Relaxed surfaces of Fe3Ge (P63/mmc)

Miller indices refer to the conventional cell with roughly a = 5.2 Å, c = 4.2 Å. A slab's termination, or an adsorbate's site, needn't be the most stable one. Unless it was free, the lattice is the bulk crystal's, which may come from another functional.

A (10-13) slab (48 Fe and 16 Ge atoms, net moment 127.8 μB), relaxed in r2SCAN:
64
Lattice="5.1746 0 0 2.5873 14.0943 0 0 0 26.0084" pbc="T T F"
Fe 3.913 10.6 7.265
Fe 6.436 10.6 7.265
Ge 2.587 8.439 7.542
Fe 5.175 8.533 7.827
Fe 1.306 6.469 8.528
Fe 3.869 6.469 8.528
Ge 2.587 12.197 8.685
Ge 5.175 4.329 8.875
Fe 5.175 12.126 8.911
Fe 2.587 4.412 9.13
Fe 3.911 10.004 9.551
Fe 6.439 10.004 9.551
Fe 1.274 2.337 9.84
Fe 3.901 2.337 9.84
Fe 5.175 0.093 10.193
Ge 2.587 0.22 10.248
Fe 2.587 7.804 10.249
Ge 5.175 7.875 10.277
Fe 1.338 5.753 10.903
Fe 3.837 5.753 10.903
Fe 3.921 12.113 11.038
Fe 6.428 12.113 11.038
Ge 2.587 3.649 11.643
Fe 5.175 3.587 11.647
Ge 2.587 9.996 11.775
Fe 5.175 10.064 11.771
Fe 1.241 1.505 12.139
Fe 3.934 1.505 12.139
Fe 3.833 7.809 12.465
Fe 6.517 7.809 12.465
Ge 2.587 13.451 12.815
Fe 5.175 13.398 12.851
Ge 5.175 5.724 13.193
Fe 2.587 5.777 13.158
Fe 3.929 11.366 13.543
Fe 6.42 11.366 13.543
Fe 1.241 3.577 13.87
Fe 3.934 3.577 13.87
Fe 2.587 9.111 14.237
Ge 5.175 9.179 14.234
Ge 2.587 1.432 14.366
Fe 5.175 1.494 14.361
Fe 1.334 7.062 14.971
Fe 3.841 7.062 14.971
Fe 3.925 13.423 15.106
Fe 6.424 13.423 15.106
Ge 2.587 11.3 15.731
Ge 2.587 4.861 15.76
Fe 5.175 4.988 15.816
Fe 5.175 11.372 15.76
Fe 1.274 2.744 16.169
Fe 3.901 2.744 16.169
Fe 3.851 9.171 16.458
Fe 6.498 9.171 16.458
Fe 2.587 0.67 16.878
Ge 5.175 0.752 17.134
Fe 2.587 7.05 17.098
Ge 5.175 6.979 17.323
Fe 3.893 12.706 17.48
Fe 6.456 12.706 17.48
Fe 2.587 10.643 18.182
Ge 5.175 10.736 18.467
Fe 3.849 8.575 18.743
Fe 6.501 8.575 18.743

A (10-12) slab (36 Fe and 12 Ge atoms, net moment 95.9 μB), relaxed in r2SCAN:
48
Lattice="5.1746 0 0 0 9.9114 0 0 0 26.2343" pbc="T T F"
Fe 1.326 6.839 7.283
Fe 3.849 6.839 7.283
Ge 0 4.746 7.836
Fe 2.587 4.866 8.099
Ge 0 8.584 8.503
Fe 2.587 8.533 8.741
Fe 1.269 2.918 9.071
Fe 3.905 2.918 9.071
Fe 1.324 6.528 9.632
Fe 3.851 6.528 9.632
Fe 0 0.804 9.767
Ge 2.587 0.934 9.817
Fe 0 4.448 10.606
Ge 2.587 4.515 10.625
Fe 1.336 8.786 10.865
Fe 3.839 8.786 10.865
Fe 1.239 2.471 11.494
Fe 3.936 2.471 11.494
Ge 0 6.792 11.849
Fe 2.587 6.843 11.835
Ge 0 0.447 12.465
Fe 2.587 0.398 12.506
Fe 1.243 4.71 12.806
Fe 3.932 4.71 12.806
Fe 1.345 8.375 13.428
Fe 3.83 8.375 13.428
Fe 0 2.776 13.728
Ge 2.587 2.726 13.769
Fe 0 6.242 14.4
Ge 2.587 6.293 14.385
Fe 1.349 0.702 14.74
Fe 3.826 0.702 14.74
Fe 1.251 4.299 15.37
Fe 3.923 4.299 15.37
Ge 0 8.57 15.61
Fe 2.587 8.637 15.628
Ge 0 2.24 16.418
Fe 2.587 2.369 16.468
Fe 1.264 6.556 16.602
Fe 3.911 6.556 16.602
Fe 1.318 0.255 17.164
Fe 3.857 0.255 17.164
Fe 0 4.551 17.493
Ge 2.587 4.501 17.731
Fe 0 8.219 18.135
Ge 2.587 8.338 18.398
Fe 1.261 6.246 18.951
Fe 3.913 6.246 18.951
